Relaxed structures from a DFT study of a regular Si-Si bond near the interface of SiO2 on Si(001)

They can include metastable forms and reference structures, such as a clean host or a free molecule. Learned potentials proposed many of the starting structures, and made any amorphous part.

A periodic cell (H12O172Si332), relaxed in HSE06:
516
Lattice="12.1738 12.1738 0 -12.1738 12.1738 0 -0.3008 0.1299 29.8115" pbc="T T T"
O 0.971 8.331 0.035
O 0.971 20.505 0.034
O 5.983 6.082 0.133
Si -2.801 11.264 0.133
Si 9.373 11.263 0.133
O 5.983 18.256 0.133
O -8.349 13.551 0.253
O 3.824 13.551 0.253
Si 2.465 8.956 0.421
Si 2.465 21.13 0.421
O -1.739 10.117 0.515
O -1.738 22.29 0.515
Si 4.493 5.561 0.649
Si -9.902 13.099 0.569
Si 2.272 13.099 0.569
Si 4.493 17.735 0.649
Si -4.705 6.626 0.697
Si -0.445 7.686 0.657
Si -5.042 10.572 0.657
Si 7.132 10.572 0.656
Si -6.871 14.091 0.722
Si 5.303 14.091 0.722
Si -4.704 18.799 0.696
Si -0.445 19.86 0.656
Si -0.261 3.914 0.77
Si -0.261 16.088 0.768
Si -2.607 3.297 0.929
Si -2.607 15.471 0.929
O -2.303 12.505 1.023
O 9.87 12.504 1.023
Si -9.843 10.983 1.706
Si 2.33 10.983 1.706
Si 3.525 7.345 1.838
Si 3.524 19.519 1.838
Si -1.258 9.441 1.948
Si -1.257 21.614 1.948
Si 1.123 2.436 1.975
Si -0.068 5.878 2.009
Si -4.962 8.596 1.957
Si 7.213 8.595 1.956
Si -6.051 12.253 1.952
Si 6.123 12.253 1.952
Si 1.123 14.61 1.974
Si -0.067 18.052 2.008
Si -3.754 4.978 2.064
Si -7.345 15.915 2.079
Si 4.828 15.915 2.08
Si -3.753 17.151 2.063
Si -2.51 13.577 2.242
Si 9.664 13.576 2.242
Si 0.525 10.418 3.187
Si -7.993 11.561 3.166
Si 4.181 11.561 3.166
Si 0.526 22.592 3.187
Si 2.928 3.146 3.331
Si 1.773 6.646 3.276
Si -6.844 8.013 3.255
Si 5.331 8.013 3.255
Si 2.928 15.32 3.33
Si 1.773 18.82 3.276
Si -1.919 5.562 3.41
Si -3.127 9.097 3.352
Si 9.048 9.097 3.352
Si -5.528 16.463 3.426
Si 6.646 16.463 3.426
Si -1.918 17.736 3.409
Si -0.585 1.782 3.466
Si -4.363 12.864 3.458
Si 7.811 12.864 3.458
Si -0.585 13.956 3.466
Si 1.133 8.551 4.56
Si -7.417 9.805 4.645
Si 4.757 9.805 4.644
Si -8.623 13.398 4.574
Si 3.551 13.398 4.574
Si 1.133 20.724 4.56
Si -1.292 3.681 4.705
Si 2.37 4.921 4.736
Si -6.178 6.183 4.654
Si 5.996 6.183 4.654
Si -3.727 10.964 4.688
Si 8.447 10.963 4.688
Si -0.044 12.111 4.74
Si -1.292 15.854 4.704
Si 2.37 17.095 4.735
Si -0.044 24.284 4.74
Si -2.516 7.349 4.78
Si -4.965 14.66 4.802
Si 7.208 14.661 4.803
Si -2.516 19.523 4.78
Si 4.206 5.533 6.05
Si -0.645 7.975 6.033
Si 2.935 9.159 5.987
Si -5.576 10.37 6.025
Si 6.598 10.37 6.025
Si -10.389 12.787 6.028
Si 1.785 12.787 6.028
Si -6.839 14.012 6.031
Si 5.335 14.012 6.031
Si 4.206 17.707 6.05
Si -0.645 20.149 6.033
Si 2.935 21.332 5.987
Si -3.105 3.077 6.088
Si 0.525 4.309 6.056
Si -4.371 6.739 6.07
Si -1.909 11.559 6.061
Si 10.265 11.559 6.061
Si -3.104 15.251 6.088
Si 0.525 16.483 6.055
Si -4.371 18.913 6.07
Si 1.145 2.458 7.373
Si -3.742 4.906 7.419
Si -0.07 6.138 7.398
Si 3.57 7.356 7.387
Si -4.968 8.562 7.418
Si 7.206 8.561 7.418
Si -1.292 9.758 7.428
Si -9.813 10.969 7.388
Si 2.36 10.969 7.388
Si -6.187 12.199 7.386
Si 5.987 12.199 7.386
Si -2.503 13.406 7.405
Si 9.671 13.407 7.405
Si 1.145 14.632 7.373
Si -7.396 15.853 7.388
Si 4.778 15.853 7.388
Si -3.742 17.08 7.419
Si -0.07 18.311 7.397
Si 3.57 19.529 7.387
Si -1.292 21.932 7.428
Si -0.678 1.861 8.745
Si -4.35 12.815 8.737
Si 7.824 12.815 8.737
Si -0.678 14.035 8.745
Si -9.216 15.255 8.743
Si 2.958 15.255 8.742
Si -1.901 5.524 8.752
Si 1.754 6.728 8.751
Si -6.784 7.94 8.773
Si 5.39 7.94 8.773
Si -3.13 9.146 8.777
Si 0.533 10.398 8.762
Si -8 11.577 8.752
Si 4.174 11.577 8.752
Si -5.572 16.448 8.76
Si 6.602 16.448 8.76
Si -1.901 17.698 8.751
Si 1.754 18.902 8.751
Si -3.13 21.32 8.776
Si 0.533 22.572 8.762
Si -1.276 3.695 10.105
Si 2.372 4.9 10.111
Si -2.537 7.306 10.135
Si 1.123 8.551 10.091
Si -7.389 9.768 10.116
Si 4.785 9.768 10.116
Si -3.739 11 10.099
Si 8.435 11 10.099
Si -12.249 12.232 10.116
Si -0.075 12.232 10.117
Si -8.612 13.423 10.092
Si 3.561 13.423 10.092
Si -4.941 14.635 10.113
Si 7.233 14.635 10.113
Si -1.277 15.869 10.105
Si 2.372 17.074 10.111
Si -6.187 18.267 10.132
Si 5.987 18.267 10.132
Si -2.537 19.479 10.135
Si 1.123 20.725 10.091
Si 2.947 9.139 11.438
Si -6.783 14.022 11.443
Si 5.391 14.022 11.443
Si 2.947 21.313 11.438
Si -3.112 3.105 11.462
Si 0.567 4.277 11.469
Si 4.168 5.495 11.516
Si -4.359 6.676 11.505
Si -0.696 7.928 11.453
Si -5.564 10.399 11.457
Si 6.609 10.399 11.457
Si -1.916 11.63 11.452
Si 10.258 11.63 11.452
Si -10.429 12.838 11.479
Si 1.745 12.838 11.479
Si -3.112 15.279 11.462
Si 0.567 16.45 11.469
Si 4.169 17.669 11.516
Si -4.359 18.85 11.505
Si -0.696 20.102 11.453
Si -0.036 6.103 12.801
Si 3.529 7.348 12.845
Si -4.988 8.55 12.776
Si 7.186 8.55 12.777
Si -1.343 9.769 12.759
Si -9.844 10.963 12.759
Si 2.33 10.963 12.759
Si -6.178 12.226 12.821
Si 5.996 12.227 12.821
Si -2.496 13.474 12.816
Si 9.678 13.474 12.816
Si -7.37 15.813 12.844
Si 4.804 15.813 12.844
Si -0.036 18.277 12.8
Si 3.53 19.521 12.845
Si -1.343 21.943 12.759
Si 1.184 2.485 12.888
Si -3.73 4.862 12.914
Si 1.185 14.659 12.888
Si -3.731 17.036 12.914
Si -3.187 9.201 14.104
Si 8.987 9.201 14.104
Si 0.499 10.324 14.079
Si -8.035 11.555 14.117
Si 4.139 11.556 14.117
Si 0.499 22.498 14.079
Si -0.68 1.903 14.204
Si -1.819 5.51 14.175
Si 1.735 6.696 14.238
Si -6.802 7.98 14.151
Si 5.371 7.98 14.151
Si -4.348 12.925 14.154
Si 7.827 12.925 14.154
Si -0.68 14.077 14.204
Si -1.82 17.684 14.175
Si 1.735 18.87 14.238
Si -9.126 15.187 14.281
Si 3.048 15.187 14.281
Si -5.6 16.397 14.274
Si 6.575 16.397 14.274
Si -2.457 7.404 15.415
Si -3.804 11.068 15.423
Si 8.369 11.068 15.423
Si -0.101 12.151 15.407
Si -2.457 19.579 15.415
Si -0.101 24.325 15.407
Si -6.2 6.166 15.476
Si 1.052 8.543 15.545
Si -7.402 9.786 15.528
Si 4.772 9.786 15.528
Si -6.2 18.34 15.476
Si 1.052 20.718 15.545
Si -1.252 3.713 15.627
Si 2.5 4.895 15.593
Si -8.585 13.272 15.615
Si 3.589 13.272 15.615
Si -1.253 15.887 15.628
Si 2.5 17.069 15.593
Si -5.031 14.566 15.743
Si 7.143 14.565 15.743
Si -4.232 6.597 16.633
Si -4.233 18.771 16.633
Si -1.892 11.431 16.708
Si 10.282 11.431 16.708
Si -9.339 9.351 16.802
Si 2.835 9.352 16.802
Si -5.736 10.927 16.755
Si 6.438 10.928 16.755
Si -10.398 12.271 16.793
Si 1.776 12.271 16.793
Si -3.29 3.56 16.876
Si 0.682 4.318 16.92
Si -0.924 8.456 16.866
Si -3.29 15.734 16.876
Si 0.682 16.492 16.92
Si -0.924 20.63 16.867
Si 4.305 5.574 17.001
Si -6.643 13.214 16.99
Si 5.531 13.214 16.99
Si 4.306 17.748 17.001
O -3.883 5.071 17.106
O -3.883 17.244 17.106
O -1.436 9.951 17.233
O -1.436 22.125 17.233
O -9.848 10.817 17.302
O 2.326 10.817 17.302
O 0.399 5.765 17.606
O 0.399 17.939 17.606
H -7.381 16.521 17.697
H 4.794 16.521 17.698
O -4.326 7.633 17.889
H -2.136 12.311 17.881
H 10.038 12.311 17.881
O -4.326 19.807 17.889
O 3.084 8.42 18.14
O -5.297 10.158 18.149
O 6.877 10.158 18.149
O 3.084 20.593 18.14
O 1.053 3.334 18.168
O -10.907 12.929 18.191
O 1.267 12.929 18.191
O 1.053 15.508 18.168
O -2.959 3.113 18.417
O -0.834 7.834 18.372
O -2.96 15.287 18.416
O -0.834 20.008 18.372
Si 4.152 7.299 18.642
Si 4.153 19.473 18.642
Si -0.473 6.341 18.834
Si -5.143 8.681 18.796
Si 7.031 8.681 18.796
Si -0.473 18.515 18.833
O -6.628 8.069 18.95
O 5.546 8.069 18.95
Si 1.586 2.083 19.035
O -1.81 5.465 18.981
Si 1.586 14.257 19.035
O -1.81 17.639 18.98
Si -7.572 13.5 19.203
Si 4.602 13.5 19.203
O -8.978 14.35 19.232
O 3.196 14.35 19.232
Si -2.511 4.148 19.588
Si -2.512 16.322 19.588
O -7.863 12.011 19.816
O 4.311 12.011 19.816
O 3.726 6.719 20.121
O 3.726 18.892 20.121
O 0.396 6.334 20.173
O -4.337 8.832 20.184
O 7.836 8.832 20.184
O -6.547 14.279 20.186
O 5.627 14.279 20.186
O 0.395 18.507 20.173
O 0.779 1.975 20.434
O -3.77 4.64 20.444
O 0.78 14.149 20.434
O -3.77 16.814 20.444
O -1.419 3.403 20.476
O -1.419 15.577 20.475
H -10.051 11.002 20.619
H 2.123 11.002 20.619
O -6.093 17.909 20.801
O 6.081 17.909 20.802
H 2.405 7.95 21.066
O -3.455 11.145 21.137
O 8.719 11.145 21.137
Si -8.718 11.39 21.073
Si 3.456 11.39 21.073
O -1.587 13.044 21.139
O 10.587 13.044 21.139
O -4.176 13.635 21.096
O 7.998 13.635 21.096
H 2.405 20.125 21.066
Si -0.641 2.194 21.172
Si -0.641 14.368 21.172
Si 4.707 6.359 21.383
Si 4.707 18.532 21.383
Si -4.906 4.921 21.529
Si -4.055 9.695 21.521
Si 8.119 9.696 21.521
Si -5.628 14.193 21.512
Si 6.546 14.193 21.512
Si -4.906 17.095 21.529
Si 0.533 6.958 21.65
O 1.707 8.059 21.716
O -7.967 10.107 21.706
O 4.207 10.107 21.706
Si -3.061 12.611 21.662
Si 9.113 12.611 21.662
Si 0.533 19.132 21.65
O 1.706 20.234 21.715
O -0.851 7.664 22.058
O -5.46 15.687 22.102
O 6.714 15.687 22.102
O -0.851 19.838 22.058
O -7.131 7.7 22.203
O 5.044 7.7 22.203
O -8.828 12.531 22.218
O 3.346 12.531 22.219
O 4.008 5.235 22.302
O -5.454 9.805 22.305
O 6.72 9.805 22.305
O 4.007 17.408 22.302
O -2.986 9.021 22.502
O -2.986 21.195 22.502
O 0.793 5.7 22.631
Si -6.939 9.254 22.597
Si 5.235 9.254 22.597
O -6.319 13.254 22.645
O 5.855 13.254 22.645
O 0.794 17.875 22.631
O -0.401 2.655 22.702
O -0.401 14.829 22.702
O -4.404 5.814 22.781
O -4.404 17.988 22.781
O -2.205 4.57 23.206
Si -1.792 8.236 23.221
Si -7.841 13.316 23.22
Si 4.332 13.316 23.22
O -8.277 14.863 23.178
O 3.897 14.863 23.178
O -2.205 16.744 23.206
Si -1.793 20.41 23.221
O -3.131 12.702 23.277
O 9.043 12.702 23.277
Si 3.88 4.24 23.57
Si 3.879 16.413 23.57
Si -1.167 3.511 23.841
Si -1.167 15.685 23.841
Si -3.22 5.641 23.868
Si -3.22 17.815 23.868
O -2.444 7.034 24.093
O -2.445 19.208 24.093
Si 1.083 5.318 24.162
O -0.911 9.15 24.23
O -7.174 9.419 24.197
O 5 9.419 24.198
Si 1.083 17.492 24.162
O -0.911 21.324 24.23
O 2.463 4.518 24.274
O 2.463 16.691 24.274
O -0.867 12.417 24.483
O 11.306 12.417 24.483
Si -2.317 13.111 24.601
Si 9.857 13.111 24.601
O -2.063 2.523 24.746
O -0.079 4.327 24.712
O -7.933 12.637 24.694
O 4.241 12.637 24.694
O -2.063 14.697 24.746
O -0.079 16.501 24.712
O -7.128 16.702 24.66
O 5.045 16.702 24.66
O 1.148 6.669 25.026
O -10.475 11.999 24.98
O 1.699 11.998 24.98
O 1.148 18.844 25.026
O 4.804 7.057 25.16
O 4.804 19.231 25.161
O -3.768 5.109 25.282
O -3.768 17.283 25.282
Si -6.738 8.51 25.469
Si 5.436 8.51 25.469
O -5.115 8.504 25.635
O 7.059 8.504 25.635
Si -11.949 12.154 25.627
Si 0.225 12.154 25.627
Si -0.997 9.371 25.84
Si -9.087 12.282 25.774
Si 3.087 12.281 25.774
Si -0.997 21.545 25.84
Si 4.948 5.612 25.858
O -3.102 12.629 25.905
O 9.072 12.629 25.906
Si 4.948 17.786 25.858
O -2.584 9.414 26.122
O -2.584 21.588 26.122
O -0.244 10.742 26.302
O -0.244 22.916 26.302
Si 1.127 7.372 26.475
O 2.263 8.522 26.513
Si 1.127 19.546 26.475
O 2.263 20.696 26.513
O 0.322 1.303 26.598
O -0.301 8.129 26.63
Si -4.098 9.27 26.644
Si 8.075 9.27 26.644
O 0.322 13.477 26.598
O -0.301 20.303 26.63
O -8.868 11.009 26.738
O 3.306 11.009 26.738
O -9.261 13.568 26.75
O 2.913 13.568 26.75
O -5.889 17.903 26.742
O 6.285 17.903 26.742
Si -4.416 5.074 26.754
O 3.687 5.219 26.766
O -4.701 10.762 26.833
O 7.473 10.762 26.833
Si -4.417 17.248 26.754
O 3.687 17.393 26.766
O -7.362 8.988 26.888
O 4.812 8.988 26.888
Si -3.879 12.104 27.198
Si 8.295 12.104 27.198
O -4.704 15.733 27.211
O 7.47 15.732 27.211
Si -8.857 9.485 27.266
Si 3.317 9.485 27.266
Si -10.609 14.097 27.48
Si 1.564 14.097 27.48
O 1.756 3.544 27.637
O 1.401 6.2 27.578
O 1.756 15.718 27.637
O 1.401 18.374 27.578
Si 2.489 5 27.815
O -3.449 5.889 27.771
O -4.879 13.22 27.775
O 7.294 13.22 27.776
Si 2.489 17.174 27.815
O -3.449 18.063 27.77
O -4.006 8.479 28.047
O -4.006 20.653 28.047
O -2.841 11.733 28.379
O 9.333 11.733 28.379
Si -4.877 14.696 28.428
Si 7.297 14.696 28.428
Si -3.436 7.159 28.808
Si -3.436 19.332 28.808
O -9.165 9.391 28.854
O 3.009 9.391 28.854
O -10.887 13.389 28.911
O 1.287 13.389 28.911
H -0.166 4.277 29.171
H -6.132 10.487 29.228
H 6.042 10.487 29.228
H -0.166 16.451 29.169
O 3.174 5.172 29.274
O -1.911 7.428 29.349
O -6.27 14.769 29.265
O 5.903 14.769 29.265
O 3.174 17.346 29.275
O -1.91 19.602 29.349
O -3.612 14.994 29.379
O 8.561 14.994 29.38
